Relaxed surfaces of Sm2O2Te (I4/mmm)

Miller indices refer to the conventional cell with roughly a = 4.0 Å, c = 12.7 Å. A slab's termination, or an adsorbate's site, needn't be the most stable one. Unless it was free, the lattice is the bulk crystal's, which may come from another functional.

A (001) slab (8 O, 8 Sm and 4 Te atoms), relaxed in r2SCAN+D3(BJ):
20
Lattice="5.6383 0 0 0 5.6383 0 0 0 28.1212" pbc="T T F"
Te 0 0 7.944
Sm 2.819 0 9.761
Sm 0 2.819 9.761
O 1.443 1.443 10.893
O 4.195 1.443 10.893
O 1.443 4.195 10.893
O 4.195 4.195 10.893
Sm 0 0 11.954
Sm 2.819 2.819 12.099
Te 2.819 0 14.061
Te 0 2.819 14.061
Sm 0 0 16.023
Sm 2.819 2.819 16.167
O 1.376 1.376 17.228
O 4.263 1.376 17.228
O 1.376 4.263 17.228
O 4.263 4.263 17.228
Sm 2.819 0 18.361
Sm 0 2.819 18.361
Te 2.819 2.819 20.177

A (001) slab (12 O, 12 Sm and 6 Te atoms), relaxed in r2SCAN+D3(BJ) with the first 12 atoms held:
30
Lattice="5.6383 0 0 0 5.6383 0 0 0 34.4518" pbc="T T F"
Te 2.819 0 14.061
Te 0 2.819 14.061
Sm 0 0 16.09
Sm 2.819 2.819 16.09
O 1.41 1.41 17.226
O 4.229 1.41 17.226
O 1.41 4.229 17.226
O 4.229 4.229 17.226
Sm 2.819 0 18.362
Sm 0 2.819 18.362
Te 0 0 20.391
Te 2.819 2.819 20.391
Te 0 0 7.938
Sm 2.819 0 9.758
Sm 0 2.819 9.758
O 1.442 1.442 10.892
O 4.196 1.442 10.892
O 1.442 4.196 10.892
O 4.196 4.196 10.892
Sm 0 0 11.96
Sm 2.819 2.819 12.09
Sm 2.819 0 22.361
Sm 0 2.819 22.492
O 1.442 1.377 23.56
O 4.196 1.377 23.56
O 1.442 4.261 23.56
O 4.196 4.261 23.56
Sm 0 0 24.694
Sm 2.819 2.819 24.694
Te 0 2.819 26.514
